Relaxed structures from a DFT study of Ga on As's site at the Ga core of the 30° Shockley partial in GaAs (F-43m)

They can include metastable forms and reference structures, such as a clean host or a free molecule. Learned potentials proposed many of the starting structures, and made any amorphous part.

The defect in the dipole's cell (As287Ga289, charge -1, net moment 1 μB), relaxed in r2SCAN:
576
Lattice="21.4436 -19.6645 0.9696 20.3312 19.6645 -0.8532 0 0 16.0337" pbc="T T T"
As 12.501 9.394 -0.348
Ga 28.722 10.221 -0.286
As 17.196 6.132 -0.182
As 24.152 6.118 -0.154
Ga 19.517 6.941 -0.15
Ga 26.458 6.933 -0.208
As 19.488 9.394 -0.161
As 26.425 9.385 -0.209
Ga 14.83 10.218 -0.226
Ga 21.804 10.206 -0.156
As 14.856 12.678 -0.202
Ga 17.262 3.682 -0.118
Ga 24.221 3.665 -0.103
As 21.805 12.661 -0.119
Ga 17.186 13.487 -0.124
Ga 24.113 13.477 -0.148
As 24.137 15.931 -0.072
As 17.267 15.942 -0.031
Ga 19.589 16.775 -0.009
As 12.969 -0.457 0.142
Ga 15.215 0.413 0.052
Ga 26.864 -2.871 0.224
Ga 12.986 -2.918 0.288
As 31.666 -3.603 0.414
Ga 10.728 -6.306 0.471
Ga 31.643 -6.089 0.491
As 10.756 -3.897 0.478
As 8.391 -7.009 0.597
Ga 6.099 -2.901 0.723
Ga 34.026 -2.815 0.864
As 6.141 -0.427 0.862
Ga 3.902 0.443 0.97
As 41.231 -0.425 1.107
Ga 38.941 0.41 1.167
As 4.22 2.885 1.206
As 34.175 -0.366 1.281
Ga 6.581 3.689 1.268
As 6.637 6.146 1.37
Ga 34.489 3.752 1.514
As 34.524 6.194 1.54
Ga 8.984 6.934 1.558
Ga 11.335 10.252 1.625
As 11.429 2.809 1.685
As 32.192 2.992 1.672
As 13.693 6.125 1.729
Ga 29.909 6.992 1.671
As 29.89 9.433 1.694
As 9.583 -0.622 1.766
Ga 13.746 3.672 1.802
Ga 27.683 3.67 1.842
As 27.622 6.13 1.786
Ga 16.02 6.946 1.809
As 16.003 9.401 1.791
As 22.961 9.387 1.843
Ga 18.327 10.212 1.844
Ga 25.269 10.201 1.803
As 25.262 12.652 1.837
As 30.051 -0.415 1.944
As 25.385 2.849 1.903
As 18.434 2.855 1.91
Ga 20.747 3.669 1.917
As 20.68 6.121 1.862
Ga 22.993 6.933 1.851
As 18.341 12.667 1.882
Ga 20.659 13.485 1.898
As 23.221 -0.424 2.042
Ga 25.525 0.394 2
As 20.716 15.941 1.986
Ga 23.028 16.773 1.964
As 16.278 -0.417 2.112
Ga 11.767 0.397 2.077
Ga 18.576 0.407 2.067
As 18.733 -16.788 2.214
Ga 21.042 -15.958 2.18
As 21.041 -3.687 2.188
Ga 16.407 -2.869 2.215
Ga 23.357 -2.875 2.188
As 21.107 -13.502 2.253
Ga 16.497 -12.669 2.315
Ga 23.426 -12.683 2.263
As 16.5 -10.219 2.337
As 23.45 -10.227 2.29
Ga 18.809 -9.406 2.292
Ga 25.777 -9.413 2.331
As 18.787 -6.953 2.274
As 25.77 -6.957 2.304
Ga 21.1 -6.14 2.257
As 14.115 -3.705 2.307
As 28.056 -3.682 2.275
Ga 30.381 -2.828 2.326
Ga 14.154 -6.159 2.353
Ga 28.101 -6.139 2.373
Ga 9.556 -3.01 2.409
Ga 32.18 0.648 2.374
As 30.452 -10.257 2.485
Ga 11.874 -9.443 2.468
As 11.86 -6.999 2.497
As 32.798 -6.94 2.547
Ga 7.232 -6.202 2.616
As 7.251 -3.757 2.672
Ga 7.495 0.416 2.749
Ga 35.14 -6.152 2.764
As 35.198 -3.694 2.859
Ga 37.551 -2.894 2.947
As 2.837 -0.425 2.981
Ga 0.551 0.419 3.042
As 37.793 -0.437 3.153
Ga 35.507 0.361 3.25
As 7.797 2.829 3.261
As 35.617 2.854 3.465
Ga 10.171 3.589 3.61
As 10.165 6.073 3.597
Ga 33.377 6.989 3.564
Ga 31.084 3.841 3.686
As 31.049 6.258 3.679
Ga 12.495 6.932 3.705
As 12.496 9.404 3.659
Ga 28.736 10.222 3.719
As 14.93 2.85 3.848
As 28.841 2.856 3.834
As 17.192 6.124 3.83
Ga 26.464 6.947 3.794
As 19.491 9.391 3.849
As 26.431 9.399 3.796
Ga 14.828 10.221 3.783
As 14.847 12.682 3.816
As 21.918 2.851 3.93
Ga 17.256 3.671 3.896
Ga 24.222 3.666 3.903
As 24.16 6.121 3.851
Ga 19.514 6.937 3.86
Ga 21.808 10.208 3.853
As 21.817 12.664 3.89
Ga 17.178 13.487 3.889
Ga 24.129 13.485 3.86
As 24.185 15.945 3.935
As 26.628 -0.427 4.048
Ga 22.062 0.4 4.037
Ga 28.917 0.371 3.97
As 17.236 15.943 3.986
Ga 19.562 16.773 4.002
As 19.766 -0.419 4.06
Ga 15.059 0.407 4.088
As 22.185 -16.783 4.177
Ga 17.577 -15.966 4.235
Ga 24.513 -15.951 4.187
As 17.574 -3.691 4.216
As 24.531 -3.694 4.215
Ga 19.875 -2.871 4.181
Ga 26.855 -2.873 4.248
As 12.733 -0.436 4.199
As 17.638 -13.506 4.302
As 24.585 -13.497 4.27
Ga 19.948 -12.684 4.266
Ga 26.917 -12.682 4.333
As 19.964 -10.227 4.293
Ga 22.282 -9.411 4.29
As 15.325 -6.964 4.342
As 22.266 -6.957 4.27
Ga 17.629 -6.143 4.28
Ga 24.589 -6.147 4.294
Ga 12.94 -2.885 4.3
As 13.047 -10.239 4.44
As 26.952 -10.222 4.352
Ga 15.347 -9.413 4.353
As 29.3 -6.932 4.41
As 31.663 -3.586 4.403
Ga 29.289 -9.404 4.462
Ga 10.669 -6.142 4.489
Ga 31.636 -6.069 4.511
As 10.636 -3.662 4.502
As 8.383 -6.994 4.605
Ga 6.171 -2.902 4.725
As 6.418 -0.439 4.82
Ga 34.043 -2.851 4.868
Ga 4.092 0.417 4.942
Ga 32.252 0.643 4.86
As 41.154 -0.426 5.134
Ga 38.863 0.411 5.21
As 4.25 2.874 5.205
As 34.378 -0.434 5.282
Ga 6.597 3.68 5.262
As 6.648 6.14 5.367
Ga 34.51 3.748 5.488
As 34.532 6.191 5.546
As 32.227 2.972 5.636
Ga 8.988 6.935 5.561
Ga 11.33 10.262 5.634
As 11.386 2.785 5.716
As 13.68 6.109 5.738
Ga 29.903 7.003 5.709
As 29.888 9.441 5.715
Ga 13.726 3.648 5.817
Ga 27.668 3.688 5.816
As 27.614 6.143 5.792
Ga 16.01 6.937 5.818
As 15.997 9.395 5.798
Ga 18.324 10.207 5.85
Ga 25.269 10.195 5.814
As 30.237 -0.355 5.939
As 18.441 2.855 5.917
As 25.375 2.852 5.912
Ga 20.752 3.668 5.926
As 20.683 6.12 5.87
Ga 22.996 6.931 5.857
As 22.961 9.384 5.852
As 25.257 12.645 5.852
As 18.34 12.663 5.888
Ga 20.66 13.484 5.902
Ga 18.596 0.406 6.04
Ga 25.483 0.397 6.041
As 20.719 15.94 5.98
Ga 23.033 16.779 5.955
As 16.304 -0.423 6.061
As 23.19 -0.425 6.068
As 18.715 -16.789 6.226
Ga 21.03 -15.957 6.191
As 21.033 -3.689 6.199
Ga 16.41 -2.874 6.21
Ga 23.344 -2.877 6.196
As 21.1 -13.501 6.263
Ga 16.501 -12.669 6.321
Ga 23.42 -12.676 6.273
As 16.501 -10.218 6.349
As 23.45 -10.221 6.298
Ga 18.809 -9.406 6.303
Ga 25.778 -9.404 6.344
As 18.785 -6.954 6.287
As 25.777 -6.947 6.314
Ga 14.159 -6.162 6.347
Ga 21.097 -6.142 6.268
As 14.118 -3.709 6.286
As 28.077 -3.657 6.283
Ga 30.414 -2.791 6.329
Ga 11.626 0.385 6.273
Ga 11.874 -9.443 6.443
As 11.863 -7.002 6.438
Ga 28.11 -6.118 6.39
As 30.452 -10.256 6.494
As 32.786 -6.928 6.564
Ga 7.227 -6.215 6.636
Ga 9.523 -3.008 6.628
As 7.226 -3.774 6.718
Ga 35.127 -6.147 6.788
As 35.169 -3.69 6.898
As 2.872 -0.418 6.917
Ga 7.351 0.436 6.95
Ga 37.52 -2.883 6.969
Ga 0.581 0.419 6.997
As 37.704 -0.421 7.209
As 9.517 -0.615 7.258
Ga 35.403 0.435 7.349
As 7.758 2.854 7.289
As 35.598 2.897 7.485
Ga 10.149 3.606 7.632
As 10.155 6.083 7.608
Ga 33.37 6.995 7.568
Ga 31.087 3.725 7.676
As 31.069 6.18 7.676
Ga 12.49 6.934 7.71
As 12.494 9.402 7.662
Ga 28.722 10.222 7.731
As 28.807 2.9 7.824
As 17.197 6.132 7.837
Ga 26.458 6.934 7.809
As 26.426 9.387 7.808
Ga 14.825 10.221 7.79
As 14.845 12.68 7.828
Ga 28.994 0.461 7.899
As 21.915 2.848 7.943
As 14.95 2.851 7.854
Ga 17.263 3.682 7.9
Ga 24.222 3.666 7.915
As 24.152 6.119 7.863
Ga 19.518 6.941 7.867
As 19.488 9.393 7.858
Ga 21.805 10.205 7.861
As 21.805 12.66 7.899
Ga 17.177 13.488 7.893
Ga 24.113 13.476 7.869
As 24.138 15.93 7.945
As 26.698 -0.413 8.02
As 17.25 15.942 7.98
Ga 19.578 16.774 8.002
As 19.725 -0.418 8.08
Ga 15.216 0.413 8.07
Ga 22.029 0.395 8.059
As 22.192 -16.785 8.175
Ga 24.52 -15.955 8.185
As 17.56 -3.687 8.228
As 24.528 -3.686 8.213
Ga 19.866 -2.869 8.193
Ga 26.85 -2.867 8.248
As 12.97 -0.456 8.16
Ga 17.575 -15.963 8.251
As 17.636 -13.503 8.312
As 24.587 -13.5 8.27
Ga 19.946 -12.684 8.277
Ga 26.921 -12.692 8.336
As 19.966 -10.228 8.302
Ga 22.282 -9.41 8.3
As 22.269 -6.956 8.277
Ga 17.618 -6.14 8.29
Ga 24.59 -6.14 8.301
Ga 12.987 -2.917 8.306
As 13.026 -10.219 8.447
As 26.952 -10.229 8.359
Ga 15.336 -9.412 8.362
As 15.311 -6.959 8.353
As 29.297 -6.931 8.424
As 31.616 -3.567 8.424
Ga 29.286 -9.402 8.473
Ga 10.729 -6.305 8.489
Ga 31.629 -6.049 8.538
As 10.758 -3.896 8.495
As 8.391 -7.008 8.614
Ga 6.1 -2.901 8.74
Ga 33.983 -2.825 8.907
As 6.141 -0.427 8.879
Ga 3.902 0.442 8.986
As 41.224 -0.426 9.12
Ga 38.931 0.406 9.185
As 4.219 2.883 9.223
As 34.167 -0.374 9.312
Ga 6.58 3.688 9.285
As 6.635 6.143 9.387
Ga 34.486 3.749 9.523
As 34.524 6.192 9.553
Ga 8.981 6.935 9.574
Ga 11.328 10.267 9.636
As 11.428 2.81 9.701
As 32.191 2.986 9.69
As 13.69 6.13 9.741
Ga 29.909 6.993 9.688
As 29.891 9.434 9.712
As 9.583 -0.622 9.783
Ga 13.745 3.676 9.816
As 27.622 6.134 9.805
Ga 16.017 6.949 9.825
As 15.998 9.404 9.808
Ga 25.27 10.2 9.822
As 30.029 -0.398 9.924
As 18.435 2.856 9.928
As 25.384 2.851 9.922
Ga 20.748 3.669 9.936
Ga 27.682 3.677 9.86
As 20.681 6.121 9.88
Ga 22.994 6.933 9.869
As 22.961 9.387 9.861
Ga 18.322 10.215 9.859
As 18.335 12.67 9.899
As 25.262 12.652 9.854
Ga 20.654 13.486 9.914
Ga 25.527 0.396 10.017
As 20.709 15.942 9.999
Ga 23.023 16.773 9.979
As 16.279 -0.417 10.13
As 23.222 -0.423 10.06
Ga 11.767 0.397 10.093
Ga 18.578 0.407 10.085
As 18.729 -16.792 10.229
Ga 21.038 -15.96 10.195
As 21.042 -3.687 10.205
Ga 16.409 -2.869 10.233
Ga 23.357 -2.876 10.203
As 21.103 -13.505 10.27
Ga 16.496 -12.67 10.331
Ga 23.423 -12.685 10.279
As 23.446 -10.23 10.305
Ga 18.809 -9.406 10.308
Ga 25.771 -9.413 10.35
As 18.787 -6.954 10.291
As 25.768 -6.957 10.319
Ga 21.1 -6.14 10.273
As 14.116 -3.704 10.325
As 28.053 -3.667 10.265
As 16.5 -10.219 10.353
Ga 14.155 -6.158 10.37
Ga 28.095 -6.123 10.403
Ga 9.556 -3.01 10.427
Ga 30.386 -2.793 10.415
Ga 32.159 0.637 10.39
As 30.448 -10.259 10.504
Ga 11.875 -9.442 10.485
As 11.861 -6.998 10.514
As 32.769 -6.934 10.587
Ga 7.233 -6.202 10.634
As 7.251 -3.757 10.689
Ga 35.106 -6.134 10.786
Ga 7.494 0.416 10.765
As 35.164 -3.681 10.909
Ga 37.52 -2.899 10.96
As 2.833 -0.426 10.995
Ga 0.546 0.416 11.057
As 37.792 -0.442 11.17
Ga 35.513 0.375 11.271
As 7.796 2.828 11.278
As 35.619 2.866 11.475
Ga 10.17 3.591 11.626
As 10.164 6.074 11.613
Ga 33.378 6.988 11.579
Ga 31.086 3.841 11.702
As 31.05 6.259 11.695
Ga 12.493 6.938 11.719
As 12.491 9.407 11.672
Ga 28.736 10.222 11.736
As 17.19 6.125 11.845
Ga 26.466 6.945 11.815
As 26.432 9.397 11.815
Ga 14.82 10.229 11.799
As 14.837 12.689 11.829
As 14.928 2.853 11.864
As 21.92 2.851 11.949
As 28.842 2.86 11.852
Ga 17.255 3.672 11.912
Ga 24.224 3.666 11.921
As 24.16 6.121 11.87
Ga 19.512 6.938 11.876
As 19.489 9.393 11.864
Ga 21.806 10.209 11.869
As 21.815 12.666 11.905
Ga 17.167 13.492 11.905
Ga 24.128 13.486 11.876
As 24.181 15.945 11.95
Ga 28.925 0.374 11.963
As 17.228 15.948 11.998
Ga 19.554 16.772 12.016
As 19.768 -0.419 12.079
As 26.635 -0.428 12.063
Ga 15.058 0.41 12.104
Ga 22.065 0.399 12.055
As 22.18 -16.787 12.193
Ga 17.578 -15.961 12.25
Ga 24.507 -15.957 12.203
As 17.577 -3.691 12.234
As 24.533 -3.694 12.231
Ga 19.879 -2.871 12.2
Ga 26.861 -2.879 12.241
As 12.733 -0.435 12.216
As 17.639 -13.502 12.318
As 24.576 -13.505 12.286
Ga 19.948 -12.683 12.283
Ga 26.907 -12.693 12.349
As 19.964 -10.226 12.31
Ga 22.28 -9.411 12.306
As 22.264 -6.957 12.287
Ga 17.63 -6.143 12.296
Ga 24.588 -6.147 12.308
Ga 31.694 -3.541 12.346
Ga 12.94 -2.884 12.317
As 26.938 -10.239 12.366
Ga 15.348 -9.413 12.369
As 15.326 -6.964 12.358
As 29.299 -6.961 12.419
As 13.048 -10.24 12.456
Ga 29.267 -9.413 12.476
Ga 10.67 -6.142 12.506
As 10.637 -3.662 12.519
As 8.383 -6.994 12.623
Ga 31.598 -5.974 12.556
Ga 6.168 -2.902 12.741
As 6.416 -0.439 12.836
Ga 33.948 -2.803 12.949
Ga 32.284 0.634 12.875
Ga 4.089 0.416 12.958
As 41.153 -0.427 13.151
Ga 38.863 0.411 13.227
As 4.248 2.872 13.221
As 34.424 -0.397 13.317
Ga 6.595 3.678 13.279
As 6.646 6.137 13.382
Ga 34.511 3.749 13.503
As 32.229 2.968 13.649
As 34.534 6.193 13.562
Ga 8.987 6.935 13.577
As 11.386 2.786 13.732
Ga 29.904 7.001 13.725
As 29.889 9.439 13.732
Ga 11.337 10.255 13.66
Ga 13.724 3.652 13.833
Ga 27.674 3.678 13.838
As 13.677 6.112 13.754
As 27.617 6.136 13.814
Ga 16.009 6.939 13.833
As 15.996 9.396 13.811
Ga 25.268 10.195 13.831
As 30.254 -0.362 13.936
As 25.378 2.85 13.931
As 18.44 2.856 13.933
Ga 20.752 3.669 13.942
As 20.682 6.121 13.886
Ga 22.995 6.932 13.874
As 22.96 9.385 13.868
Ga 18.322 10.209 13.865
As 25.256 12.646 13.868
As 18.34 12.665 13.9
Ga 20.659 13.485 13.917
As 20.717 15.942 13.995
Ga 23.031 16.779 13.971
As 16.303 -0.422 14.077
As 23.197 -0.426 14.087
Ga 18.596 0.407 14.056
Ga 25.491 0.394 14.052
As 18.713 -16.787 14.241
Ga 21.027 -15.958 14.208
As 21.04 -3.688 14.219
Ga 16.411 -2.874 14.226
Ga 23.354 -2.877 14.214
As 21.099 -13.501 14.28
Ga 16.502 -12.667 14.337
Ga 23.418 -12.678 14.289
As 23.447 -10.223 14.315
Ga 18.811 -9.405 14.32
As 18.786 -6.953 14.305
As 25.773 -6.952 14.329
Ga 21.099 -6.141 14.285
As 14.118 -3.71 14.302
As 28.08 -3.67 14.289
Ga 11.626 0.386 14.29
As 16.502 -10.217 14.366
Ga 25.774 -9.409 14.357
Ga 14.16 -6.162 14.364
Ga 28.11 -6.135 14.382
Ga 30.419 -2.801 14.374
As 30.453 -10.26 14.505
Ga 11.875 -9.445 14.46
As 11.864 -7.003 14.455
As 32.791 -6.955 14.559
Ga 9.522 -3.008 14.644
Ga 7.226 -6.215 14.652
As 7.225 -3.774 14.734
Ga 35.115 -6.135 14.802
As 35.201 -3.673 14.901
As 2.872 -0.418 14.935
Ga 37.533 -2.881 14.997
Ga 0.581 0.419 15.013
Ga 7.35 0.436 14.966
As 37.715 -0.416 15.233
As 9.516 -0.615 15.274
As 7.758 2.854 15.306
Ga 35.426 0.473 15.361
As 35.606 2.924 15.508
Ga 10.148 3.606 15.65
As 10.156 6.082 15.625
Ga 33.371 6.992 15.585
Ga 31.091 3.722 15.686
As 31.069 6.177 15.694
Ga 12.494 6.928 15.734
As 28.818 2.876 15.847
Ga 29.01 0.423 15.914
As 14.949 2.851 15.87
As 26.705 -0.42 16.039
As 21.915 2.848 15.959
As 19.725 -0.418 16.096
Ga 22.029 0.395 16.073
As 22.192 -16.784 16.192
Ga 24.519 -15.955 16.201
As 17.56 -3.687 16.244
As 24.538 -3.689 16.238
Ga 19.866 -2.869 16.209
Ga 17.584 -15.952 16.27
As 17.64 -13.496 16.33
As 24.587 -13.5 16.286
Ga 19.95 -12.68 16.294
As 19.968 -10.224 16.32
Ga 22.284 -9.409 16.317
As 22.27 -6.955 16.296
Ga 17.618 -6.14 16.307
Ga 24.593 -6.144 16.315
Ga 26.922 -12.693 16.35
As 26.952 -10.23 16.373
Ga 15.336 -9.412 16.379
As 15.311 -6.96 16.37
As 29.299 -6.937 16.429
As 13.026 -10.221 16.465
Ga 29.288 -9.408 16.481
